Relaxed structures from a DFT study of these cases:
- an O vacancy near the interface of monoclinic HfO2(001) on amorphous SiO2
- an O vacancy with added N near the interface of monoclinic HfO2(001) on amorphous SiO2

They can include metastable forms and reference structures, such as a clean host or a free molecule. Learned potentials proposed many of the starting structures, and made any amorphous part.

A periodic cell (Hf50NO177Si39, charge +1), relaxed in r2SCAN:
267
Lattice="11.4649 0 0 0.1224 11.5557 0 0 0 26.6217" pbc="T T T"
O 0.544 4.06 0.044
O 10.516 1.812 0.093
O 2.916 8.626 0.098
O 7.966 8.819 0.092
O 3.475 11.307 0.079
O 1.204 6.715 0.212
O 6.192 4.143 0.294
O 2.812 2.283 0.508
O 9.671 5.289 0.51
O 0.622 9.299 0.524
O 7.481 0.24 0.611
O 5.495 6.994 0.742
Hf 5.709 11.387 0.67
Hf 3.586 6.766 0.948
Hf 10.027 9.002 0.963
Hf 0.809 2.222 1.204
Hf 7.8 4.478 1.229
Hf 9.155 0.768 1.386
Hf 4.764 3.178 1.372
Hf 2.447 10.091 1.54
Hf 0.163 5.566 1.568
O 3.653 4.884 1.748
Hf 6.862 7.974 1.656
O 1.225 0.302 1.765
O 8.35 2.675 1.805
O 5.899 9.716 1.883
O 10.667 7.34 1.994
O 5.517 1.441 2.363
O 10.172 10.68 2.395
O 0.955 3.762 2.532
O 7.789 6.156 2.451
O 3.334 8.348 2.565
O 10.853 1.739 2.733
O 8.653 8.661 2.709
O 6.34 4.014 2.818
O 1.716 6.264 2.81
O 3.905 10.964 2.763
O 3.591 2.846 3.228
O 10.359 5.101 3.22
O 8.175 0.545 3.271
O 1.296 9.734 3.273
O 5.931 7.572 3.483
Hf 0.384 11.554 3.639
Hf 7.192 2.285 3.671
Hf 2.667 4.612 3.677
Hf 9.538 6.963 3.693
Hf 4.886 9.344 3.728
Hf 4.027 1.048 4.013
Hf 10.907 3.346 4.135
Hf 1.819 7.924 4.109
Hf 8.722 10.294 4.076
Hf 6.366 5.684 4.152
O 1.989 0.79 4.396
O 8.904 3.018 4.51
O 4.368 5.39 4.464
O 6.708 10.018 4.455
O 11.273 7.555 4.551
O 5.919 1.311 5.037
O 10.598 10.544 5.035
O 1.357 3.63 5.088
O 8.266 5.923 5.103
O 3.698 8.243 5.146
O 11.203 1.466 5.336
O 4.426 10.721 5.337
O 6.652 3.782 5.385
O 2.11 6.075 5.401
O 8.996 8.386 5.36
O 3.653 2.04 5.907
O 10.547 4.393 5.939
O 1.419 8.961 5.915
O 8.337 11.314 5.91
O 6.003 6.603 6.037
Hf 1.65 1.738 6.265
Hf 8.536 4.057 6.329
Hf 3.977 6.369 6.349
Hf 10.904 8.623 6.318
Hf 6.342 10.959 6.272
Hf 9.961 0.415 6.689
Hf 5.377 2.751 6.7
Hf 3.162 9.653 6.714
Hf 0.824 5.06 6.755
Hf 7.745 7.349 6.761
O 2.174 11.437 7.018
O 4.428 4.54 7.12
O 6.788 9.137 7.11
O 9.061 2.253 7.155
O 11.367 6.855 7.219
O 10.941 10.287 7.623
O 6.297 1.053 7.665
O 1.711 3.359 7.693
O 8.621 5.664 7.749
O 4.057 7.968 7.749
O 4.853 10.531 7.92
O 0.163 1.288 7.964
O 7.083 3.625 7.998
O 2.5 5.932 8.024
O 9.4 8.196 8.016
O 8.864 0.076 8.504
O 4.364 2.446 8.546
O 2.071 9.31 8.495
O 11.188 4.692 8.596
O 6.71 7.045 8.667
Hf 7.997 1.888 8.905
Hf 3.401 4.237 8.938
Hf 5.709 8.811 8.934
Hf 1.157 11.108 8.853
Hf 10.282 6.514 9.033
Hf 4.855 0.604 9.245
Hf 0.226 2.9 9.342
Hf 9.391 9.825 9.317
Hf 7.159 5.218 9.408
Hf 2.539 7.561 9.429
O 2.828 0.284 9.589
O 5.152 4.927 9.85
O 7.416 9.526 9.772
O 9.721 2.389 9.917
O 0.571 7.093 9.9
O 11.289 10.089 10.144
O 6.716 0.846 10.295
O 2.095 3.205 10.257
O 9.033 5.358 10.354
O 4.457 7.762 10.367
O 5.162 10.275 10.53
O 0.576 0.991 10.588
O 7.397 3.331 10.556
O 2.891 5.621 10.619
O 9.712 7.899 10.726
O 4.481 1.619 11.057
O 2.101 8.883 11.079
O 9.012 10.944 11.115
O 11.351 3.901 11.236
Hf 2.508 1.335 11.338
Hf 9.325 3.685 11.546
O 6.781 6.173 11.48
Hf 4.772 5.994 11.586
Hf 7.087 10.461 11.649
Hf 0.117 8.23 11.676
Hf 10.806 11.435 11.738
Hf 6.295 2.193 11.848
Hf 3.773 9.637 11.876
Hf 1.621 4.646 12.029
Hf 8.426 7.047 12.418
O 2.741 11.254 12.354
O 5.153 3.904 12.503
O 1.493 6.881 12.513
O 7.575 8.805 12.471
O 11.04 9.815 12.712
O 2.652 2.944 12.791
O 7.337 0.577 12.975
O 7.958 2.877 12.992
O 9.41 4.99 13.044
O 3.99 7.894 12.957
N 10.01 1.424 13.109
O 5.343 10.624 13.099
O 10.506 7.119 13.235
O 3.387 5.519 13.261
Si 4.096 3.177 13.531
Si 2.748 7.004 13.535
O 11.372 0.95 13.572
O 4.917 1.697 13.6
O 0.534 4.822 13.651
Si 8.419 1.532 13.815
Si 10.631 5.604 13.941
Si 4.956 0.154 14.275
O 7.928 6.787 14.337
O 1.316 10.118 14.398
Si 0.398 11.419 14.812
O 3.88 3.556 15.045
O 2.256 7.622 14.951
O 3.679 11.417 14.984
O 8.123 1.661 15.4
O 10.439 10.975 15.405
O 6.016 0.24 15.477
O 10.394 5.335 15.517
Si 1.528 8.95 15.532
O 8.894 8.864 15.566
Si 8.067 7.472 15.776
O 1.241 0.573 15.906
O 11.503 8.638 16.048
Si 10.175 9.567 16.198
Si 6.782 1.386 16.327
Si 2.75 11.316 16.294
O 6.624 7.786 16.402
O 5.91 2.758 16.496
Si 4.536 3.647 16.513
O 2.429 9.747 16.631
O 4.699 5.23 16.78
O 8.812 6.633 16.971
Si 10.137 5.717 17.069
O 3.345 0.45 17.548
O 3.431 3.079 17.536
O 11.425 6.533 17.604
O 4.474 7.768 17.704
O 9.951 9.907 17.732
O 7.108 0.786 17.784
Si 6.017 8.303 17.797
Si 4.088 6.202 17.941
O 6.361 9.871 17.881
O 2.497 6.061 18.061
O 9.959 4.51 18.169
Si 3.009 1.792 18.405
O 1.436 1.776 18.731
Si 1.069 6.334 18.756
Si 6.953 11.075 18.788
O 6.602 7.649 19.172
Si 9.94 10.514 19.217
O 10.724 0.295 19.273
O 4.836 5.687 19.28
O 8.365 10.771 19.545
O 1.139 7.676 19.632
O 3.926 1.797 19.714
Si 10.646 4.286 19.656
O 0.607 5.066 19.652
Si 0.292 1.411 19.823
O 5.782 11.336 19.863
O 10.878 2.74 20.024
Si 6.068 6.399 20.049
O 10.636 9.425 20.191
O 7.295 5.39 20.283
O 1.774 10.049 20.478
Si 0.651 8.868 20.576
Si 4.73 0.799 20.695
O 9.742 4.869 20.864
O 1.05 0.916 21.184
O 5.799 1.683 21.51
Si 8.278 4.986 21.506
O 5.454 6.807 21.5
O 3.578 0.022 21.557
Si 2.116 11.197 21.587
O 5.214 4.173 21.998
O 7.74 3.554 22.107
O 0.583 8.376 22.117
Si 6.241 2.97 22.36
Si 5.031 5.679 22.582
O 8.26 6.164 22.644
O 1.667 10.583 23.039
O 3.54 5.807 23.121
Si 0.744 9.28 23.442
O 6.089 2.449 23.895
O 6.001 5.812 23.872
Si 7.399 6.583 23.97
O 10.762 9.737 23.974
O 7.132 8.15 24.236
O 10.168 0.655 24.312
O 11.228 2.963 24.406
O 1.737 4.61 24.368
O 8.283 10.409 24.497
O 3.561 1.413 24.58
Si 3.235 5.14 24.572
O 1.37 8.377 24.619
O 10.748 5.494 24.741
Si 9.818 10.735 24.799
Si 4.841 2.409 24.897
O 4.178 3.87 24.952
Si 0.344 4.328 25.052
Si 11.111 1.583 25.191
O 8.179 6.011 25.278
Si 7.287 9.391 25.28
O 1.153 1.063 25.663
O 3.461 6.194 25.719
O 5.954 10.17 25.717
Si 9.716 6.202 25.756
Si 2.788 1.079 25.967
O 10.174 7.709 26.002
Si 1.413 8.198 26.21
O 5.25 1.806 26.368
O 9.993 10.748 26.419

A periodic cell (Hf50NO177Si39, charge +3), relaxed in r2SCAN:
267
Lattice="11.4649 0 0 0.1224 11.5557 0 0 0 26.6217" pbc="T T T"
O 10.466 1.834 0.04
O 2.881 8.635 0.038
O 7.934 8.862 0.094
O 3.433 11.309 0.065
O 1.191 6.716 0.183
O 6.076 4.153 0.26
O 2.757 2.28 0.467
O 9.645 5.26 0.535
O 0.582 9.289 0.456
O 7.435 0.274 0.551
Hf 5.668 11.404 0.595
O 5.483 7.006 0.69
Hf 3.57 6.772 0.841
Hf 9.988 9.009 0.918
Hf 0.755 2.228 1.152
Hf 7.704 4.503 1.164
Hf 9.103 0.792 1.33
Hf 4.665 3.177 1.317
Hf 0.116 5.573 1.523
Hf 2.385 10.084 1.493
Hf 6.812 8.008 1.632
O 1.166 0.305 1.742
O 3.571 4.91 1.716
O 8.268 2.7 1.766
O 5.822 9.742 1.857
O 10.618 7.352 1.977
O 5.435 1.452 2.328
O 7.724 6.166 2.418
O 10.099 10.695 2.359
O 0.879 3.766 2.493
O 3.26 8.343 2.525
O 10.784 1.744 2.695
O 8.594 8.668 2.708
O 6.266 4.032 2.784
O 1.612 6.262 2.825
O 3.803 10.953 2.777
O 8.094 0.551 3.223
O 3.485 2.839 3.18
O 10.3 5.114 3.209
O 1.202 9.721 3.221
O 5.854 7.576 3.452
Hf 7.104 2.288 3.611
Hf 2.589 4.617 3.63
Hf 0.305 11.543 3.585
Hf 9.475 6.961 3.655
Hf 4.805 9.344 3.696
Hf 3.939 1.053 3.97
Hf 8.64 10.314 4.037
Hf 10.82 3.351 4.081
Hf 6.294 5.69 4.103
Hf 1.742 7.931 4.062
O 1.9 0.764 4.398
O 4.29 5.384 4.448
O 6.628 10.021 4.446
O 8.816 3.008 4.49
O 11.194 7.569 4.547
O 5.824 1.311 5.013
O 10.508 10.556 5.018
O 1.265 3.629 5.062
O 8.179 5.93 5.077
O 3.608 8.241 5.124
O 11.113 1.48 5.317
O 4.346 10.714 5.347
O 6.555 3.78 5.369
O 2.024 6.071 5.398
O 8.92 8.39 5.388
O 3.551 2.062 5.859
O 10.451 4.388 5.911
O 1.331 8.999 5.885
O 8.241 11.352 5.879
O 5.924 6.604 6.02
Hf 1.562 1.739 6.222
Hf 6.255 10.972 6.247
Hf 8.444 4.057 6.281
Hf 3.902 6.34 6.304
Hf 10.832 8.619 6.289
Hf 9.861 0.458 6.637
Hf 5.27 2.738 6.661
Hf 0.728 5.04 6.7
Hf 7.657 7.35 6.732
Hf 3.08 9.649 6.684
O 4.308 4.516 7.122
O 6.694 9.145 7.104
O 2.128 11.466 7.067
O 8.965 2.289 7.186
O 11.247 6.825 7.194
O 10.822 10.312 7.624
O 6.17 1.056 7.674
O 1.587 3.349 7.688
O 8.506 5.66 7.729
O 3.962 7.955 7.726
O 0.048 1.279 7.956
O 6.944 3.621 7.994
O 2.388 5.9 8.008
O 4.741 10.52 7.97
O 9.329 8.183 8.099
O 8.73 0.118 8.451
O 4.19 2.397 8.508
O 1.941 9.281 8.461
O 11.061 4.656 8.587
O 6.594 7.043 8.663
Hf 1.087 11.114 8.83
Hf 7.827 1.903 8.898
Hf 3.234 4.166 8.915
Hf 5.64 8.822 8.915
Hf 10.184 6.452 8.989
Hf 9.339 9.931 9.206
Hf 4.683 0.601 9.285
Hf 0.068 2.849 9.34
Hf 2.467 7.518 9.303
Hf 6.976 5.2 9.352
O 2.694 0.181 9.734
O 7.415 9.503 9.696
O 4.97 4.94 9.808
O 0.462 7.13 9.827
O 9.534 2.381 10.008
O 11.206 10.025 10.205
O 6.562 0.87 10.319
O 1.897 3.148 10.29
O 8.84 5.358 10.32
O 4.337 7.76 10.331
O 0.42 0.91 10.552
O 7.187 3.355 10.592
O 2.694 5.62 10.645
O 5.158 10.223 10.613
O 4.243 1.713 11.037
O 2.049 8.872 11.017
O 8.971 11.02 11.034
O 9.684 7.685 11.088
O 11.119 3.909 11.23
Hf 2.299 1.189 11.549
Hf 9.083 3.76 11.498
O 6.616 6.092 11.525
Hf 7.129 10.423 11.537
Hf 4.599 5.946 11.567
Hf 0.144 8.266 11.562
Hf 3.723 9.403 11.813
Hf 10.762 11.339 11.813
Hf 5.973 2.219 11.855
Hf 1.411 4.559 11.967
Hf 8.205 7.043 12.382
O 7.105 8.681 12.355
O 3.214 11.173 12.412
O 4.977 4.02 12.485
O 1.21 6.905 12.696
O 2.474 2.959 12.792
O 10.948 9.684 12.761
O 6.11 0.214 12.916
O 3.826 7.66 12.925
O 7.742 2.641 13.037
O 0.661 0.577 13.082
O 9.398 5.101 13.076
O 3.136 5.341 13.278
O 8.928 0.508 13.514
O 4.66 1.951 13.642
Si 3.831 3.476 13.578
Si 2.562 6.85 13.627
O 0.493 4.651 13.733
N 8.125 11.16 13.67
O 10.101 2.814 13.924
Si 8.695 2.11 14.25
Si 10.46 4.442 14.19
O 1.676 9.776 14.226
Si 5.239 0.563 14.286
O 8.408 7.173 14.326
Si 1.014 11.29 14.453
O 4.38 11.005 14.881
O 3.773 3.682 15.141
O 2.338 7.395 15.121
O 11.072 11.109 15.247
O 1.949 0.489 15.42
O 6.185 0.899 15.499
Si 1.803 8.859 15.591
O 10.262 4.723 15.75
O 9.263 9.209 15.676
O 8.252 2.223 15.773
Si 8.545 7.751 15.826
Si 3.294 11.206 16.106
Si 10.601 9.893 16.243
O 0.344 8.792 16.254
O 7.1 7.875 16.515
O 2.82 9.71 16.53
Si 6.831 1.894 16.573
Si 4.432 3.883 16.597
O 5.931 3.228 16.68
O 4.482 5.48 16.722
O 9.414 6.845 16.854
Si 10.417 5.61 17.117
O 3.714 0.548 17.318
O 0.452 6.187 17.35
O 3.428 3.17 17.63
O 4.809 7.965 17.659
O 10.344 10.47 17.696
Si 6.351 8.468 17.818
O 6.597 10.063 17.762
O 7.022 1.115 17.952
Si 4.306 6.459 17.998
Si 3.161 1.732 18.324
O 10.091 4.721 18.442
O 2.787 6.462 18.481
O 1.6 1.506 18.64
Si 1.214 6.542 18.751
Si 7.029 11.251 18.78
O 5.278 5.804 19.107
Si 10.063 10.869 19.236
O 6.858 7.881 19.258
O 0.876 8.019 19.284
O 8.471 10.996 19.449
O 10.697 0.699 19.509
O 4.034 1.7 19.657
Si 0.541 1.553 19.886
Si 10.887 4.512 19.877
O 0.7 5.504 19.869
O 5.865 11.264 19.888
O 11.477 3.044 20.078
Si 6.349 6.554 20.058
O 10.665 9.753 20.226
O 7.587 5.581 20.363
O 1.861 10.146 20.444
Si 0.643 9.059 20.479
Si 4.834 0.764 20.701
O 9.926 4.82 21.134
O 1.275 1.017 21.236
O 5.912 1.698 21.445
O 5.545 6.84 21.449
O 3.716 0.005 21.612
Si 8.419 5.025 21.639
Si 2.243 11.228 21.611
O 5.255 4.194 21.87
O 0.606 8.438 21.983
O 7.77 3.603 22.139
Si 6.267 3.003 22.312
Si 5.059 5.686 22.482
O 8.345 6.159 22.816
O 3.554 5.808 23.001
O 1.728 10.569 23.023
Si 0.759 9.278 23.362
O 6.019 2.484 23.839
O 5.98 5.763 23.819
O 10.786 9.755 23.915
Si 7.353 6.544 24.049
O 10.129 0.662 24.267
O 11.27 2.952 24.349
O 1.654 4.767 24.283
O 7.074 8.108 24.288
O 8.281 10.363 24.445
O 3.501 1.392 24.534
Si 3.194 5.178 24.457
O 1.331 8.332 24.544
O 10.623 5.439 24.729
Si 9.812 10.726 24.74
Si 4.764 2.418 24.828
O 4.057 3.86 24.865
Si 0.31 4.347 24.997
Si 11.081 1.586 25.14
Si 7.267 9.393 25.258
O 8.059 5.969 25.416
O 3.467 6.218 25.617
O 1.103 1.038 25.651
O 5.932 10.185 25.669
Si 9.641 6.164 25.775
Si 2.739 1.068 25.927
O 10.103 7.675 25.989
Si 1.381 8.191 26.141
O 5.179 1.818 26.309
O 9.966 10.749 26.37
O 0.534 4.07 26.611

A periodic cell (Hf50NO177Si39, charge +2, net moment 1 μB), relaxed in r2SCAN:
267
Lattice="11.4649 0 0 0.1224 11.5557 0 0 0 26.6217" pbc="T T T"
O 0.547 4.08 0
O 10.469 1.846 0.057
O 2.882 8.641 0.053
O 7.935 8.864 0.103
O 3.434 11.313 0.065
O 1.185 6.726 0.176
O 6.091 4.155 0.266
O 2.764 2.286 0.48
O 9.651 5.266 0.539
O 0.582 9.299 0.471
O 7.437 0.259 0.592
Hf 5.664 11.405 0.627
O 5.474 7.001 0.715
Hf 3.56 6.774 0.869
Hf 9.989 9.015 0.936
Hf 0.761 2.23 1.17
Hf 7.715 4.498 1.181
Hf 4.68 3.181 1.336
Hf 9.109 0.794 1.357
Hf 0.123 5.579 1.536
Hf 2.389 10.092 1.508
Hf 6.814 8.001 1.645
O 1.169 0.31 1.749
O 3.576 4.903 1.717
O 8.27 2.693 1.771
O 5.821 9.73 1.855
O 10.619 7.354 1.978
O 5.446 1.45 2.337
O 7.732 6.162 2.427
O 10.106 10.693 2.37
O 0.886 3.768 2.503
O 3.267 8.346 2.531
O 10.789 1.747 2.705
O 8.598 8.67 2.713
O 6.269 4.029 2.789
O 1.636 6.268 2.812
O 3.821 10.961 2.766
O 3.502 2.843 3.195
O 10.322 5.122 3.223
O 1.216 9.728 3.235
O 8.124 0.561 3.266
O 5.87 7.578 3.469
Hf 7.108 2.29 3.635
Hf 2.59 4.614 3.645
Hf 0.306 11.547 3.606
Hf 9.478 6.962 3.669
Hf 4.809 9.344 3.706
Hf 3.946 1.05 3.988
Hf 10.825 3.35 4.101
Hf 6.298 5.684 4.119
Hf 1.749 7.93 4.075
Hf 8.64 10.303 4.062
O 1.906 0.772 4.396
O 4.295 5.381 4.444
O 6.625 10.043 4.429
O 8.819 3.043 4.469
O 11.2 7.569 4.54
O 5.837 1.302 5.023
O 10.515 10.552 5.026
O 1.275 3.627 5.07
O 8.19 5.921 5.086
O 3.615 8.239 5.124
O 11.112 1.468 5.317
O 4.338 10.716 5.333
O 6.559 3.769 5.375
O 2.03 6.066 5.393
O 8.921 8.376 5.379
O 3.562 2.047 5.875
O 10.461 4.353 5.945
O 1.331 8.985 5.889
O 8.249 11.271 5.941
O 5.929 6.567 6.028
Hf 1.562 1.738 6.237
Hf 8.445 4.043 6.3
Hf 3.906 6.327 6.313
Hf 10.83 8.605 6.302
Hf 6.245 10.956 6.263
Hf 9.869 0.437 6.662
Hf 5.282 2.727 6.684
Hf 0.737 5.043 6.726
Hf 7.666 7.326 6.743
Hf 3.073 9.654 6.688
O 6.638 9.088 7.045
O 8.892 2.225 7.104
O 4.32 4.508 7.128
O 2.117 11.46 7.055
O 11.249 6.821 7.185
O 10.833 10.282 7.634
O 6.176 1.037 7.678
O 1.611 3.34 7.696
O 8.526 5.634 7.741
O 3.952 7.943 7.714
O 0.053 1.286 7.938
O 4.74 10.52 7.939
O 6.951 3.616 8.02
O 2.404 5.894 8.006
O 9.319 8.161 8.075
O 8.824 0.133 8.546
O 4.21 2.397 8.524
O 1.959 9.288 8.463
O 11.14 4.696 8.613
O 6.605 7.012 8.671
Hf 1.073 11.116 8.844
Hf 7.863 1.909 8.914
Hf 3.258 4.169 8.94
Hf 5.603 8.779 8.873
Hf 10.175 6.44 9.025
Hf 9.356 9.873 9.237
Hf 4.696 0.599 9.289
Hf 0.102 2.86 9.345
Hf 2.448 7.511 9.315
Hf 7.019 5.18 9.405
O 7.366 9.521 9.585
O 2.699 0.191 9.718
O 9.554 2.614 9.798
O 4.998 4.91 9.849
O 0.462 7.136 9.821
O 11.232 10.036 10.204
O 6.596 0.852 10.309
O 1.955 3.139 10.311
O 4.33 7.732 10.328
O 8.864 5.358 10.351
O 0.411 0.93 10.526
O 5.115 10.204 10.536
O 7.246 3.316 10.65
O 2.696 5.616 10.637
O 9.653 7.764 10.99
O 2.047 8.887 11.005
O 4.29 1.683 11.069
O 8.959 10.741 11.112
O 11.175 3.861 11.277
Hf 7.049 10.406 11.418
Hf 2.311 1.179 11.534
Hf 9.156 3.698 11.603
Hf 4.601 5.929 11.596
O 6.62 6.118 11.565
Hf 0.127 8.312 11.559
Hf 3.717 9.401 11.802
Hf 10.736 11.373 11.849
Hf 6.038 2.191 11.896
Hf 1.463 4.547 12
O 9.396 1.531 12.121
Hf 8.233 7.089 12.363
O 7.09 8.732 12.361
O 3.27 11.176 12.41
O 4.954 3.969 12.5
O 1.21 6.978 12.69
O 2.492 2.916 12.825
O 10.973 9.673 12.799
O 6.188 0.155 12.885
O 3.841 7.703 12.943
O 0.751 0.565 13.034
O 9.485 5.341 12.98
O 3.137 5.399 13.241
N 9.218 0.885 13.331
O 7.551 2.9 13.25
Si 3.877 3.34 13.594
Si 2.558 6.89 13.612
O 4.733 1.884 13.727
O 0.529 4.757 13.747
O 9.981 3.158 13.989
Si 10.472 4.71 14.183
O 1.733 9.784 14.212
Si 5.376 0.473 14.27
Si 8.646 2.303 14.298
O 8.485 7.303 14.324
Si 1.093 11.306 14.416
O 4.496 10.964 14.925
O 3.703 3.678 15.122
O 2.331 7.4 15.125
O 11.162 11.181 15.234
O 2.055 0.498 15.366
O 6.451 0.754 15.407
Si 1.808 8.87 15.58
O 10.286 5.036 15.732
O 9.241 9.371 15.721
Si 8.565 7.89 15.822
O 8.309 2.299 15.87
Si 3.355 11.187 16.089
O 0.335 8.84 16.219
Si 10.637 9.993 16.223
Si 6.881 1.818 16.544
O 7.088 7.939 16.468
O 2.833 9.71 16.527
O 5.851 3.059 16.593
Si 4.401 3.805 16.567
O 4.539 5.394 16.73
O 9.424 7.058 16.935
Si 10.427 5.815 17.15
O 3.748 0.518 17.324
O 0.475 6.337 17.408
O 3.387 3.131 17.618
O 4.811 7.892 17.651
O 10.454 10.603 17.681
Si 6.335 8.45 17.8
O 6.527 10.051 17.797
O 7.014 1.075 17.954
Si 4.344 6.376 17.997
Si 3.166 1.69 18.322
O 10.095 4.864 18.437
O 2.834 6.34 18.504
O 1.613 1.435 18.665
Si 1.283 6.582 18.798
Si 7.03 11.224 18.795
O 5.33 5.749 19.109
O 6.871 7.857 19.23
Si 10.1 10.883 19.227
O 1.099 8.08 19.339
O 8.497 10.945 19.408
O 10.69 0.71 19.632
O 4.062 1.69 19.645
Si 0.55 1.585 19.901
Si 10.893 4.571 19.854
O 0.691 5.582 19.912
O 5.906 11.264 19.947
O 0.037 3.096 19.954
Si 6.373 6.541 20.051
O 10.708 9.716 20.158
O 7.62 5.59 20.381
Si 0.714 9.121 20.489
O 1.868 10.273 20.477
Si 4.862 0.788 20.716
O 9.944 4.797 21.14
O 1.298 1.135 21.283
O 5.942 1.736 21.439
O 5.553 6.846 21.432
O 3.734 0.078 21.657
Si 8.446 5.036 21.658
Si 2.252 11.334 21.658
O 5.265 4.21 21.884
O 0.656 8.513 21.996
O 7.784 3.627 22.176
Si 6.281 3.025 22.33
Si 5.071 5.707 22.485
O 8.377 6.183 22.822
O 3.57 5.832 23.015
O 1.73 10.655 23.06
Si 0.779 9.342 23.383
O 6.023 2.487 23.848
O 6.004 5.788 23.811
O 10.791 9.79 23.919
Si 7.376 6.568 24.051
O 10.123 0.687 24.286
O 1.669 4.775 24.289
O 7.086 8.13 24.29
O 11.277 2.967 24.362
O 3.501 1.411 24.545
Si 3.207 5.195 24.471
O 8.284 10.381 24.46
O 1.347 8.384 24.556
O 10.639 5.453 24.739
Si 4.771 2.429 24.844
Si 9.813 10.747 24.758
O 4.075 3.877 24.868
Si 0.325 4.36 25.011
Si 11.083 1.603 25.158
Si 7.27 9.409 25.274
O 8.073 5.986 25.414
O 3.471 6.232 25.632
O 1.105 1.049 25.66
O 5.936 10.201 25.681
Si 9.653 6.177 25.785
Si 2.743 1.078 25.939
O 10.109 7.69 25.991
Si 1.384 8.207 26.152
O 5.186 1.824 26.32
O 9.971 10.761 26.384
